Relaxed structures from a DFT study of Ge on Hf's site in HfZrO4 (P21)

They can include metastable forms and reference structures, such as a clean host or a free molecule. Learned potentials proposed many of the starting structures, and made any amorphous part.

A periodic cell (GeHf31O128Zr32, charge +2), relaxed in r2SCAN:
192
Lattice="10.1016 -10.1551 -0.0009 -10.1016 -10.1551 0.0009 -10.097 0 -10.5312" pbc="T T T"
Hf -8.903 -15.255 -10.382
Hf -14.001 -15.198 -10.375
Hf -13.977 -10.151 -10.366
Hf -8.929 -10.148 -10.361
Hf -3.874 -10.127 -10.379
Hf -13.953 -5.079 -10.377
Hf -8.931 -5.04 -10.355
Ge -18.781 -10.44 -10.308
O -7.861 -17 -9.813
O -12.949 -11.942 -9.834
O -7.888 -11.941 -9.828
O -2.767 -11.856 -9.768
O -12.945 -6.867 -9.83
O -7.912 -6.849 -9.838
O -2.893 -6.805 -9.833
O -7.872 -1.866 -9.829
O -10.296 -14.035 -9.347
O -5.239 -13.95 -9.344
O -15.378 -8.886 -9.326
O -10.302 -8.872 -9.344
O -5.216 -8.873 -9.342
O -5.25 -3.793 -9.333
O -10.306 -3.708 -9.306
O -10.319 -16.702 -9.124
O -5.227 -16.499 -9.133
O -15.342 -11.418 -9.141
O -10.282 -11.446 -9.121
O -5.211 -11.407 -9.145
O -0.06 -11.206 -9.147
O -10.291 -6.3 -9.139
O -5.259 -6.326 -9.134
O -8.07 -19.66 -8.726
O -2.752 -9.3 -8.705
O -12.989 -14.502 -8.621
O -7.943 -14.532 -8.616
O -2.904 -14.516 -8.611
O -13.006 -9.442 -8.612
O -7.94 -9.423 -8.62
O -7.964 -4.344 -8.596
Zr -13.961 -12.679 -8.069
Zr -8.912 -12.703 -8.064
Zr -3.91 -12.704 -8.08
Zr -13.967 -7.604 -8.064
Zr -8.926 -7.586 -8.073
Zr -3.898 -7.569 -8.068
Zr -8.824 -17.764 -8.047
Zr -8.934 -2.515 -8.009
Zr -16.348 -10.147 -7.753
Zr -11.292 -15.254 -7.748
Zr -6.224 -15.205 -7.748
Zr -1.319 -10.272 -7.666
Zr -11.287 -10.143 -7.736
Zr -6.252 -10.145 -7.742
Zr -11.3 -5.056 -7.73
Zr -6.25 -5.053 -7.738
O -7.199 -17.03 -7.194
O -2.179 -12.05 -7.153
O -12.275 -11.962 -7.175
O -7.207 -11.987 -7.198
O -12.266 -6.892 -7.189
O -7.218 -6.893 -7.191
O -2.212 -6.858 -7.17
O -7.231 -1.797 -7.182
O 0.053 -8.889 -6.893
O -9.932 -13.972 -6.683
O -4.869 -13.958 -6.672
O -15.006 -8.881 -6.681
O -9.927 -8.875 -6.667
O -4.872 -8.879 -6.694
O -9.928 -3.8 -6.654
O -4.873 -3.792 -6.674
O -9.892 -16.517 -6.476
O -4.864 -16.491 -6.468
O -14.986 -11.397 -6.482
O -9.907 -11.421 -6.462
O -4.855 -11.421 -6.475
O -9.907 -6.334 -6.475
O -4.872 -6.33 -6.467
O 0.157 -11.443 -6.424
O 2.754 -9.335 -6.075
O -7.261 -14.476 -5.978
O -12.315 -9.392 -5.974
O -7.256 -9.406 -5.978
O -2.248 -9.428 -5.967
O -7.262 -4.3 -5.974
O -2.201 -4.327 -5.984
O -2.196 -14.51 -5.949
Hf -6.214 -7.615 -5.454
Hf -1.191 -7.62 -5.48
Hf -6.224 -17.751 -5.437
Hf -11.271 -12.696 -5.448
Hf -6.229 -12.69 -5.435
Hf -1.191 -12.718 -5.376
Hf -11.286 -7.599 -5.441
Hf -6.21 -2.537 -5.434
Hf -8.94 -15.227 -5.105
Hf -3.883 -15.229 -5.093
Hf -3.92 -10.151 -5.079
Hf 1.184 -10.181 -5.1
Hf -13.986 -10.147 -5.117
Hf -8.936 -10.137 -5.099
Hf -3.864 -5.081 -5.101
Hf -8.934 -5.049 -5.12
O -2.868 -17.032 -4.565
O -7.886 -11.915 -4.562
O -2.852 -11.931 -4.55
O 2.218 -11.932 -4.561
O -2.854 -6.882 -4.568
O 2.203 -6.855 -4.58
O -7.886 -6.839 -4.582
O -2.825 -1.764 -4.546
O -0.176 -8.886 -4.155
O -5.251 -13.956 -4.068
O -0.178 -13.947 -4.053
O -5.257 -8.874 -4.074
O 4.834 -8.881 -4.093
O -5.233 -3.796 -4.066
O -0.193 -3.789 -4.068
O -10.31 -8.858 -4.041
O -5.249 -16.495 -3.87
O -0.189 -16.469 -3.891
O -10.269 -11.411 -3.855
O -5.239 -11.417 -3.867
O 4.881 -11.421 -3.869
O -5.231 -6.341 -3.857
O -0.2 -6.337 -3.876
O -0.172 -11.425 -3.837
O -2.921 -19.588 -3.359
O -7.957 -14.516 -3.351
O -2.884 -14.496 -3.361
O -7.947 -9.393 -3.36
O 2.168 -9.441 -3.376
O -2.884 -4.351 -3.355
O 2.162 -14.53 -3.347
O -2.903 -9.439 -3.34
Zr -8.871 -7.525 -2.88
Zr -3.913 -17.753 -2.817
Zr -8.899 -12.67 -2.803
Zr -3.866 -12.674 -2.804
Zr 1.196 -12.678 -2.778
Zr -3.87 -7.609 -2.793
Zr 1.173 -7.596 -2.829
Zr -3.867 -2.534 -2.805
Zr -6.257 -15.218 -2.472
Zr -1.173 -15.178 -2.48
Zr -11.353 -10.185 -2.525
Zr -6.271 -10.163 -2.476
Zr -1.197 -10.151 -2.474
Zr 3.862 -10.142 -2.477
Zr -6.223 -5.065 -2.471
Zr -1.174 -5.039 -2.463
O -2.207 -16.994 -1.946
O -7.168 -12.038 -1.946
O -2.145 -11.99 -1.917
O 2.911 -11.976 -1.925
O -7.214 -6.916 -1.899
O -2.177 -6.862 -1.916
O 2.882 -6.914 -1.94
O -2.113 -1.822 -1.91
O -10.008 -8.821 -1.53
O -4.868 -13.96 -1.409
O 0.184 -13.94 -1.405
O -4.939 -8.885 -1.405
O 0.16 -8.867 -1.441
O 5.215 -8.879 -1.42
O -4.874 -3.806 -1.413
O 0.184 -3.747 -1.39
O -4.876 -16.493 -1.206
O 0.173 -16.477 -1.222
O -4.825 -11.423 -1.217
O 0.197 -11.41 -1.189
O 5.282 -11.422 -1.203
O -4.867 -6.348 -1.189
O 0.195 -6.307 -1.21
O -9.781 -11.318 -1.138
O 7.879 -9.354 -0.754
O -2.206 -14.486 -0.711
O 2.836 -14.474 -0.71
O -7.299 -9.594 -0.682
O -2.228 -9.385 -0.717
O 2.837 -9.411 -0.712
O -2.198 -4.275 -0.691
O 2.854 -4.346 -0.701
Hf -1.322 -17.672 -0.257
Hf -6.169 -12.704 -0.202
Hf -1.172 -12.7 -0.163
Hf 3.876 -12.68 -0.18
Hf -6.222 -7.621 -0.159
Hf -1.174 -7.596 -0.189
Hf 3.853 -7.603 -0.177
Hf -1.131 -2.465 -0.16
O 0.313 -19.047 -0.09

A periodic cell (GeHf31O128Zr32, charge -2), relaxed in r2SCAN:
192
Lattice="10.1016 -10.1551 -0.0009 -10.1016 -10.1551 0.0009 -10.097 0 -10.5312" pbc="T T T"
Hf -13.956 -15.247 -10.361
Hf -8.93 -15.212 -10.36
Ge -18.764 -10.203 -10.351
Hf -3.873 -10.171 -10.356
Hf -13.974 -10.137 -10.371
Hf -8.921 -10.144 -10.368
Hf -13.967 -5.064 -10.362
Hf -8.918 -5.074 -10.364
O -7.878 -17.012 -9.83
O -2.877 -11.982 -9.842
O -12.939 -11.938 -9.829
O -7.903 -11.948 -9.839
O -12.941 -6.868 -9.839
O -7.896 -6.892 -9.841
O -2.841 -6.882 -9.825
O -7.849 -1.874 -9.792
O -5.243 -13.961 -9.345
O -10.289 -13.919 -9.333
O -15.305 -8.861 -9.328
O -10.284 -8.874 -9.345
O -5.258 -8.882 -9.338
O -10.287 -3.829 -9.347
O -5.228 -3.808 -9.339
O -5.215 -16.488 -9.116
O -10.24 -16.422 -9.134
O -0.275 -11.508 -9.068
O -15.316 -11.411 -9.132
O -10.278 -11.4 -9.139
O -5.256 -11.429 -9.126
O -0.417 -8.728 -9.109
O -10.277 -6.351 -9.131
O -5.218 -6.351 -9.12
O -7.886 -19.536 -8.551
O -12.983 -14.52 -8.609
O -7.929 -14.495 -8.612
O -2.89 -14.531 -8.605
O -7.94 -9.453 -8.61
O -2.971 -9.521 -8.565
O -12.975 -9.431 -8.622
O -7.951 -4.407 -8.597
Zr -8.945 -17.772 -8.081
Zr -13.96 -12.68 -8.07
Zr -8.914 -12.667 -8.07
Zr -3.86 -12.677 -8.071
Zr -13.964 -7.599 -8.065
Zr -8.909 -7.603 -8.071
Zr -3.842 -7.628 -8.065
Zr -8.936 -2.515 -8.085
Zr -1.153 -10.132 -7.751
Zr -11.273 -15.212 -7.733
Zr -6.239 -15.226 -7.729
Zr -16.326 -10.14 -7.723
Zr -11.28 -10.133 -7.749
Zr -6.223 -10.138 -7.736
Zr -11.276 -5.064 -7.745
Zr -6.229 -5.072 -7.741
O -7.215 -17.035 -7.162
O -12.249 -11.979 -7.197
O -7.209 -11.972 -7.184
O -2.193 -12.005 -7.154
O -12.245 -6.908 -7.203
O -7.195 -6.915 -7.201
O -2.158 -6.885 -7.183
O -7.212 -1.812 -7.173
O -4.871 -13.957 -6.671
O -9.913 -13.949 -6.667
O -14.957 -8.873 -6.667
O -9.921 -8.877 -6.708
O -4.873 -8.874 -6.663
O -9.924 -3.801 -6.675
O -4.869 -3.801 -6.681
O 0.234 -8.882 -6.596
O -9.914 -16.486 -6.458
O -4.845 -16.495 -6.461
O -14.937 -11.423 -6.463
O -9.892 -11.411 -6.493
O -4.86 -11.408 -6.463
O 0.191 -11.412 -6.454
O -9.894 -6.338 -6.471
O -4.85 -6.336 -6.46
O -7.256 -14.476 -5.959
O -2.194 -14.505 -5.965
O -12.304 -9.411 -5.979
O -7.249 -9.395 -5.972
O -2.199 -9.384 -5.968
O -7.254 -4.33 -5.971
O -2.204 -4.318 -5.965
O 2.885 -9.424 -5.925
Hf -6.227 -17.767 -5.437
Hf -11.27 -12.675 -5.444
Hf -6.222 -12.683 -5.436
Hf -1.174 -12.687 -5.447
Hf -11.271 -7.609 -5.447
Hf -6.218 -7.604 -5.439
Hf -1.162 -7.609 -5.434
Hf -6.226 -2.53 -5.448
Hf -8.927 -15.223 -5.086
Hf -3.872 -15.228 -5.095
Hf -13.976 -10.144 -5.09
Hf -8.92 -10.148 -5.115
Hf -3.863 -10.146 -5.103
Hf 1.177 -10.141 -5.093
Hf -8.928 -5.066 -5.1
Hf -3.872 -5.067 -5.099
O -2.846 -17.03 -4.573
O 2.205 -11.959 -4.563
O -7.893 -11.941 -4.562
O -2.836 -11.936 -4.557
O -7.893 -6.855 -4.586
O -2.838 -6.86 -4.569
O 2.203 -6.871 -4.559
O -2.851 -1.792 -4.57
O -5.245 -13.955 -4.07
O -0.191 -13.949 -4.071
O -10.264 -8.877 -4.149
O -5.237 -8.874 -4.073
O 4.853 -8.877 -4.063
O -5.257 -3.808 -4.079
O -0.2 -3.791 -4.061
O -0.201 -8.87 -4.044
O -5.226 -16.492 -3.856
O -0.196 -16.49 -3.867
O -10.3 -11.409 -3.931
O -5.215 -11.423 -3.871
O -0.175 -11.409 -3.863
O 4.864 -11.413 -3.866
O -5.227 -6.341 -3.863
O -0.175 -6.334 -3.856
O -2.891 -19.579 -3.356
O -2.886 -14.509 -3.353
O -2.878 -9.438 -3.354
O -7.947 -14.537 -3.335
O 2.151 -14.528 -3.342
O -7.945 -9.447 -3.333
O 2.15 -9.445 -3.331
O -2.896 -4.372 -3.34
Zr -3.86 -17.755 -2.792
Zr -8.939 -12.657 -2.793
Zr -3.859 -12.679 -2.803
Zr 1.181 -12.677 -2.805
Zr -8.937 -7.601 -2.811
Zr -3.857 -7.596 -2.805
Zr 1.182 -7.6 -2.792
Zr -3.88 -2.529 -2.8
Zr -6.239 -15.221 -2.467
Zr -1.186 -15.218 -2.453
Zr -11.271 -10.16 -2.477
Zr -6.219 -10.139 -2.471
Zr -1.175 -10.136 -2.471
Zr 3.867 -10.14 -2.468
Zr -6.241 -5.074 -2.468
Zr -1.18 -5.06 -2.455
O -2.209 -16.987 -1.897
O -7.192 -11.993 -1.924
O -2.148 -11.977 -1.929
O 2.884 -11.984 -1.927
O -7.202 -6.919 -1.929
O -2.147 -6.912 -1.926
O 2.893 -6.911 -1.926
O -2.238 -1.815 -1.898
O -10.102 -8.75 -1.573
O -4.857 -13.966 -1.415
O 0.179 -13.939 -1.402
O -4.788 -8.872 -1.418
O 0.19 -8.879 -1.401
O 5.226 -8.877 -1.41
O -4.875 -3.803 -1.411
O 0.202 -3.835 -1.393
O -9.976 -11.492 -1.347
O -4.869 -16.495 -1.188
O 0.202 -16.463 -1.195
O -4.825 -11.421 -1.211
O 0.203 -11.408 -1.205
O 5.214 -11.415 -1.198
O 0.199 -6.352 -1.195
O -4.85 -6.331 -1.199
O -2.204 -14.458 -0.694
O 2.851 -14.486 -0.71
O -7.066 -9.441 -0.688
O -2.176 -9.423 -0.695
O 2.849 -9.411 -0.703
O 7.874 -9.416 -0.683
O 2.87 -4.352 -0.693
O -2.196 -4.339 -0.703
Hf -1.149 -17.811 -0.165
Hf -6.2 -12.7 -0.188
Hf -1.17 -12.669 -0.174
Hf 3.873 -12.693 -0.171
Hf -6.217 -7.61 -0.168
Hf -1.169 -7.613 -0.169
Hf 3.883 -7.616 -0.171
Hf -1.142 -2.498 -0.172

A periodic cell (GeHf31O128Zr32, charge -1, atomic moments summing to 0.8 μB), relaxed in r2SCAN:
192
Lattice="10.1016 -10.1551 -0.0009 -10.1016 -10.1551 0.0009 -10.097 0 -10.5312" pbc="T T T"
Hf -13.954 -15.248 -10.364
Hf -8.929 -15.209 -10.359
Hf -3.874 -10.154 -10.354
Hf -13.978 -10.142 -10.364
Hf -8.922 -10.139 -10.364
Hf -13.966 -5.065 -10.368
Hf -8.918 -5.063 -10.361
Ge -18.751 -10.318 -10.292
O -7.896 -17.024 -9.833
O -2.84 -11.952 -9.834
O -12.94 -11.935 -9.829
O -7.896 -11.943 -9.837
O -12.947 -6.869 -9.834
O -7.896 -6.869 -9.837
O -2.84 -6.879 -9.829
O -7.856 -1.818 -9.832
O -5.24 -13.959 -9.341
O -10.291 -13.926 -9.33
O -15.343 -8.875 -9.326
O -10.294 -8.867 -9.34
O -5.257 -8.876 -9.336
O -10.289 -3.8 -9.332
O -5.223 -3.808 -9.34
O -0.362 -8.768 -9.174
O -5.23 -16.498 -9.132
O -10.257 -16.44 -9.133
O -15.321 -11.419 -9.133
O -10.276 -11.4 -9.132
O -5.238 -11.425 -9.128
O -0.175 -11.44 -9.101
O -10.278 -6.334 -9.131
O -5.225 -6.342 -9.124
O -7.961 -19.641 -8.622
O -12.983 -14.518 -8.608
O -7.935 -14.503 -8.608
O -2.895 -14.529 -8.607
O -2.945 -9.484 -8.577
O -12.991 -9.436 -8.616
O -7.941 -9.441 -8.61
O -7.936 -4.363 -8.61
Zr -8.96 -17.78 -8.095
Zr -13.958 -12.681 -8.065
Zr -8.914 -12.668 -8.067
Zr -3.856 -12.677 -8.068
Zr -13.969 -7.599 -8.066
Zr -8.912 -7.597 -8.069
Zr -3.852 -7.612 -8.068
Zr -8.932 -2.525 -8.044
Zr -1.157 -10.12 -7.757
Zr -11.276 -15.212 -7.73
Zr -6.24 -15.231 -7.736
Zr -16.327 -10.148 -7.728
Zr -11.283 -10.134 -7.74
Zr -6.225 -10.137 -7.736
Zr -11.285 -5.06 -7.739
Zr -6.226 -5.063 -7.736
O -7.214 -17.076 -7.197
O -12.252 -11.979 -7.19
O -7.206 -11.974 -7.187
O -2.157 -11.997 -7.185
O -12.254 -6.902 -7.199
O -7.201 -6.9 -7.196
O -2.158 -6.889 -7.182
O -7.202 -1.829 -7.19
O -4.871 -13.957 -6.677
O -9.914 -13.947 -6.665
O -14.964 -8.878 -6.67
O -9.921 -8.872 -6.693
O -4.873 -8.871 -6.667
O -9.92 -3.8 -6.667
O -4.865 -3.797 -6.673
O 0.214 -8.879 -6.621
O -9.908 -16.488 -6.467
O -4.854 -16.494 -6.468
O -14.949 -11.413 -6.465
O -9.9 -11.408 -6.475
O -4.852 -11.412 -6.466
O 0.199 -11.414 -6.458
O -9.902 -6.333 -6.469
O -4.853 -6.334 -6.461
O -7.252 -14.488 -5.965
O -2.198 -14.491 -5.967
O -12.304 -9.405 -5.976
O -7.251 -9.398 -5.971
O -2.197 -9.394 -5.968
O 2.861 -9.42 -5.97
O -7.25 -4.328 -5.967
O -2.198 -4.32 -5.961
Hf -6.23 -17.763 -5.447
Hf -11.266 -12.675 -5.432
Hf -6.219 -12.687 -5.44
Hf -1.175 -12.682 -5.441
Hf -11.274 -7.605 -5.442
Hf -6.222 -7.603 -5.435
Hf -1.168 -7.606 -5.435
Hf -6.219 -2.531 -5.437
Hf -8.927 -15.221 -5.091
Hf -3.877 -15.225 -5.1
Hf -13.973 -10.141 -5.088
Hf -8.924 -10.144 -5.107
Hf -3.872 -10.139 -5.106
Hf 1.172 -10.138 -5.092
Hf -8.925 -5.069 -5.093
Hf -3.871 -5.069 -5.095
O -2.851 -17.025 -4.575
O -7.89 -11.94 -4.565
O -2.842 -11.937 -4.567
O 2.209 -11.946 -4.567
O -7.897 -6.858 -4.578
O -2.847 -6.868 -4.562
O 2.2 -6.87 -4.569
O -2.845 -1.79 -4.564
O -5.244 -13.952 -4.072
O -0.189 -13.945 -4.069
O -10.28 -8.872 -4.12
O -5.245 -8.874 -4.071
O 4.852 -8.876 -4.074
O -5.243 -3.799 -4.069
O -0.193 -3.786 -4.059
O -0.201 -8.868 -4.05
O -5.228 -16.493 -3.864
O -0.191 -16.485 -3.867
O -10.283 -11.405 -3.882
O -5.222 -11.415 -3.869
O -0.177 -11.407 -3.862
O 4.878 -11.416 -3.861
O -5.228 -6.337 -3.858
O -0.182 -6.327 -3.86
O -2.887 -14.511 -3.354
O -2.885 -19.585 -3.349
O -7.947 -14.524 -3.339
O 2.159 -14.522 -3.34
O -7.951 -9.448 -3.335
O -2.896 -9.44 -3.344
O 2.158 -9.437 -3.344
O -2.891 -4.362 -3.341
Zr -3.858 -17.754 -2.794
Zr -8.92 -12.652 -2.79
Zr -3.856 -12.678 -2.809
Zr 1.186 -12.674 -2.802
Zr -8.939 -7.595 -2.798
Zr -3.869 -7.602 -2.795
Zr 1.182 -7.593 -2.8
Zr -3.853 -2.52 -2.791
Zr -6.236 -15.22 -2.476
Zr -1.183 -15.211 -2.458
Zr -6.242 -10.154 -2.479
Zr -11.261 -10.129 -2.461
Zr -1.182 -10.131 -2.47
Zr 3.872 -10.139 -2.473
Zr -6.235 -5.071 -2.464
Zr -1.18 -5.045 -2.454
O -2.19 -17.006 -1.911
O -7.171 -12.014 -1.936
O -2.148 -11.975 -1.929
O 2.895 -11.979 -1.924
O -7.206 -6.925 -1.921
O -2.158 -6.895 -1.923
O 2.892 -6.904 -1.927
O -2.146 -1.828 -1.912
O -10.063 -8.757 -1.532
O -4.855 -13.963 -1.414
O 0.183 -13.932 -1.402
O -4.879 -8.881 -1.408
O 0.181 -8.866 -1.403
O 5.226 -8.876 -1.41
O -4.866 -3.803 -1.41
O 0.196 -3.789 -1.393
O -4.864 -16.493 -1.196
O 0.202 -16.454 -1.197
O -9.863 -11.396 -1.233
O -4.826 -11.422 -1.209
O 0.199 -11.399 -1.203
O 5.246 -11.418 -1.199
O -4.858 -6.342 -1.193
O 0.197 -6.329 -1.2
O -2.2 -14.463 -0.697
O 2.853 -14.486 -0.703
O -7.203 -9.492 -0.673
O -2.205 -9.4 -0.704
O 2.847 -9.405 -0.707
O 7.878 -9.412 -0.692
O -2.191 -4.321 -0.694
O 2.865 -4.34 -0.698
Hf -1.143 -17.797 -0.167
Hf -6.174 -12.708 -0.194
Hf -1.168 -12.671 -0.172
Hf 3.88 -12.69 -0.171
Hf -6.237 -7.616 -0.164
Hf -1.173 -7.599 -0.172
Hf 3.88 -7.608 -0.173
Hf -1.128 -2.481 -0.163

A periodic cell (GeHf15O64Zr16, charge +2), relaxed in r2SCAN:
96
Lattice="-0.0046 0 10.5321 10.0993 0 5.2652 -0.0023 10.1551 5.266" pbc="T T T"
O -0.001 1.219 1.06
O 2.162 0.655 2.008
Zr 1.176 2.564 2.462
O 2.891 3.238 3.349
O 0.141 1.288 3.811
O 5.23 1.272 3.884
O 0.167 6.6 3.898
O 0.202 3.898 4.041
O 7.866 0.718 4.506
O 2.824 5.843 4.539
O 2.846 0.74 4.571
Hf 3.878 2.526 5.102
Hf 1.174 5.107 5.445
Hf 6.211 0.026 5.452
O 2.176 8.439 5.942
O 2.203 3.312 5.966
O 7.235 3.277 5.97
O 4.858 1.276 6.484
O 4.88 6.361 6.475
O 4.868 3.813 6.682
O 7.288 0.779 7.13
O 2.152 0.732 7.164
O 2.192 5.833 7.154
O 7.237 5.823 7.177
Zr 1.212 2.543 7.657
Zr 6.252 7.614 7.733
Zr 6.223 2.551 7.756
Zr 1.179 7.595 7.769
Zr 8.94 5.125 8.047
Zr 3.871 5.082 8.072
Zr 3.917 10.139 8.093
O 2.859 3.257 8.612
O 7.926 3.308 8.604
O 2.914 8.3 8.591
O 8.046 8.293 8.675
O 0.118 1.137 9
O 5.149 1.247 9.126
O 0.175 6.277 9.112
O 5.251 6.335 9.134
O 0.172 3.661 9.323
O 5.224 3.792 9.341
O 0.187 8.861 9.343
O 5.283 8.88 9.33
O 7.837 0.786 9.784
O 2.835 5.81 9.822
O 2.733 0.733 9.936
O 7.898 5.787 9.853
Hf 8.902 2.564 10.326
Hf 3.901 7.601 10.347
Hf 3.833 2.526 10.376
Hf 8.794 7.506 10.483
Hf 1.157 4.996 10.647
Hf 6.178 0.025 10.67
Hf 6.189 5.05 10.71
Hf 1.166 10.147 10.684
O 2.238 8.368 11.201
O 2.193 3.272 11.252
O 7.243 3.287 11.253
O 7.205 8.384 11.276
O 9.865 1.242 11.659
O 4.812 1.274 11.742
O 4.843 6.347 11.746
O 9.9 6.317 11.766
O 4.85 3.813 11.932
O 9.916 3.793 11.912
O 9.958 8.874 11.894
O 4.843 8.898 11.959
O 7.118 0.741 12.424
O 2.143 5.734 12.414
O 7.224 5.822 12.433
Zr 1.285 7.53 12.889
Zr 6.195 2.565 13.005
Zr 6.194 7.62 13.029
Zr 8.884 5.027 13.331
Zr 3.864 5.064 13.345
Zr 3.804 10.141 13.341
Zr 8.915 10.135 13.308
O 7.914 3.225 13.892
O 2.862 8.317 13.888
O 7.926 8.342 13.891
O 5.212 6.337 14.411
O 5.227 3.813 14.601
O 5.223 8.866 14.619
O 0.374 9.866 14.638
O 7.872 5.833 15.086
Hf 3.867 7.607 15.639
Hf 8.918 7.587 15.63
Hf 8.862 2.455 15.655
Hf 6.217 5.065 15.975
Ge 1.391 10.128 16.27
O 7.342 8.462 16.583
O 9.92 6.301 16.961
O 9.872 3.771 17.206
O 9.976 8.839 17.248
O 4.886 8.876 17.202
Zr 8.748 10.096 18.434

A periodic cell (GeHf15O64Zr16, charge +2), relaxed in HSE06:
96
Lattice="-0.0046 0 10.5321 10.0993 0 5.2652 -0.0023 10.1551 5.266" pbc="T T T"
O 2.025 0.661 1.808
Zr 1.269 2.547 2.518
Zr 3.83 0.002 2.8
O 2.887 3.28 3.361
O 0.022 1.285 3.647
O 5.179 1.265 3.852
O 0.177 6.387 3.888
O 0.198 3.825 4.069
O 2.742 0.818 4.467
O 2.864 5.817 4.568
Hf 3.886 2.541 5.117
Hf 6.238 0.013 5.441
Hf 1.162 5.14 5.445
O 2.2 3.338 5.973
O 7.188 3.321 6.014
O 2.215 8.311 5.997
O 4.892 1.264 6.466
O 4.866 6.353 6.505
O 4.838 3.809 6.714
O 7.345 0.845 7.136
O 2.204 0.793 7.159
O 2.15 5.825 7.219
O 7.242 5.844 7.199
Zr 1.211 2.632 7.644
Zr 6.194 2.554 7.769
Zr 1.162 7.647 7.815
Zr 6.224 7.613 7.759
Zr 3.843 5.087 8.09
Zr 8.91 5.069 8.096
O 2.853 8.373 8.648
O 2.833 3.256 8.652
O 7.851 3.34 8.662
O 7.946 8.37 8.668
O 0.096 1.312 8.992
O 5.147 1.25 9.117
O 5.215 6.344 9.13
O 0.173 6.364 9.152
O 0.155 3.828 9.313
O 5.229 8.9 9.334
O 5.188 3.797 9.356
O 0.142 8.876 9.411
O 7.828 0.742 9.838
O 2.828 5.838 9.839
O 7.919 5.871 9.839
O 2.795 0.531 9.856
Hf 8.897 2.538 10.327
O 0.319 1.248 10.394
Hf 3.836 2.512 10.379
Hf 3.882 7.609 10.385
Hf 8.969 7.693 10.39
Hf 1.187 5.03 10.709
Hf 6.253 5.056 10.694
Hf 1.184 10.125 10.734
O 2.222 3.303 11.292
O 7.232 3.261 11.257
O 2.226 8.405 11.286
O 7.326 8.449 11.335
O 9.921 1.277 11.698
O 4.876 6.345 11.744
O 4.8 1.26 11.762
O 9.908 6.463 11.785
O 9.898 3.867 11.924
O 4.894 8.883 11.947
O 4.861 3.8 11.958
O 10.041 9.117 11.96
O 7.186 0.737 12.462
O 2.175 5.796 12.468
O 7.219 5.811 12.452
Zr 6.188 2.55 13.003
Zr 1.218 7.595 13.047
Zr 6.205 7.591 12.997
Zr 3.87 5.089 13.332
Zr 8.917 5.13 13.335
Zr 3.823 10.115 13.331
Zr 8.773 10.018 13.43
O 7.87 3.329 13.875
O 2.932 8.27 13.864
O 7.914 8.254 13.95
O 5.237 6.334 14.402
O 5.216 3.809 14.617
O 5.266 8.866 14.595
O 0.325 8.977 14.699
O 7.88 0.798 15.054
O 7.91 5.781 15.125
Hf 8.77 2.636 15.56
Hf 3.915 7.59 15.626
Hf 8.912 7.551 15.722
Hf 6.205 5.088 15.994
Ge 1.415 9.87 16.039
Hf 6.168 10.142 15.997
O 7.258 8.392 16.576
O 9.921 6.258 17.041
O 9.871 3.601 17.239
O 4.848 8.877 17.232
O 9.935 8.839 17.285
Zr 8.829 10.107 18.556

A periodic cell (GeHf15O64Zr16), relaxed in HSE06:
96
Lattice="-0.0046 0 10.5321 10.0993 0 5.2652 -0.0023 10.1551 5.266" pbc="T T T"
O 0.011 1.175 0.957
O 2.166 0.62 1.897
Zr 1.19 2.497 2.405
O 2.862 3.233 3.31
O 0.114 1.277 3.728
O 5.214 1.267 3.836
O 0.189 6.424 3.876
O 0.183 3.836 4.049
O 7.856 0.749 4.534
O 2.833 0.751 4.523
O 2.855 5.809 4.56
Hf 3.858 2.533 5.089
Hf 6.22 0.011 5.441
Hf 1.166 5.087 5.439
O 2.192 3.303 5.948
O 7.23 3.263 5.974
O 2.21 8.398 5.98
O 4.856 1.266 6.46
O 4.889 6.337 6.477
O 4.867 3.804 6.696
O 2.17 0.734 7.172
O 7.263 0.77 7.166
O 2.189 5.819 7.185
O 7.242 5.808 7.187
Zr 6.215 2.539 7.732
Zr 1.161 2.555 7.703
Zr 1.196 7.603 7.782
Zr 6.271 7.606 7.756
Zr 3.869 5.065 8.074
Zr 8.929 5.096 8.083
Zr 3.886 10.136 8.061
O 2.855 3.253 8.613
O 7.885 3.31 8.611
O 2.888 8.331 8.63
O 7.988 8.332 8.641
O 5.115 1.244 9.108
O 5.234 6.333 9.117
O 0.174 6.366 9.138
O 5.211 3.791 9.343
O 0.177 3.855 9.331
O 5.256 8.876 9.343
O 0.173 8.888 9.365
O 7.849 0.765 9.782
O 2.842 5.824 9.825
O 7.922 5.846 9.833
O 2.634 0.679 9.873
Hf 8.908 2.544 10.322
Hf 3.827 2.514 10.366
Hf 3.886 7.602 10.375
Hf 8.972 7.686 10.401
Hf 6.215 0 10.705
Hf 1.164 5.077 10.708
Hf 6.244 5.067 10.694
Hf 1.185 10.142 10.685
O 2.2 3.312 11.244
O 7.242 3.28 11.239
O 2.217 8.365 11.259
O 7.281 8.399 11.285
O 9.93 1.261 11.596
O 4.832 1.253 11.726
O 4.87 6.341 11.736
O 9.917 6.367 11.758
O 4.862 3.798 11.947
O 9.899 3.822 11.938
O 4.871 8.886 11.974
O 9.996 8.891 12
O 7.218 0.758 12.434
O 2.17 5.819 12.463
O 7.221 5.814 12.451
Zr 6.223 2.553 13
Zr 1.208 7.631 13.026
Zr 6.226 7.611 13.011
Zr 8.904 0.027 13.305
Zr 3.856 5.066 13.326
Zr 8.909 5.092 13.34
Zr 3.799 10.126 13.341
Zr 8.898 10.121 13.306
O 7.864 3.336 13.894
O 2.9 8.304 13.885
O 7.92 8.346 13.9
O 10.047 1.445 14.124
O 5.218 6.338 14.38
O 5.199 3.809 14.601
O 5.234 8.869 14.62
O 0.273 9.092 14.763
O 7.893 5.852 15.097
Hf 8.939 2.503 15.583
Hf 3.892 7.589 15.646
Hf 8.923 7.614 15.66
Hf 6.239 5.046 15.968
Ge 1.301 10.003 16.13
O 7.271 8.392 16.547
O 9.91 6.336 17.025
O 9.894 3.755 17.218
O 4.892 8.864 17.239
O 9.954 8.881 17.268
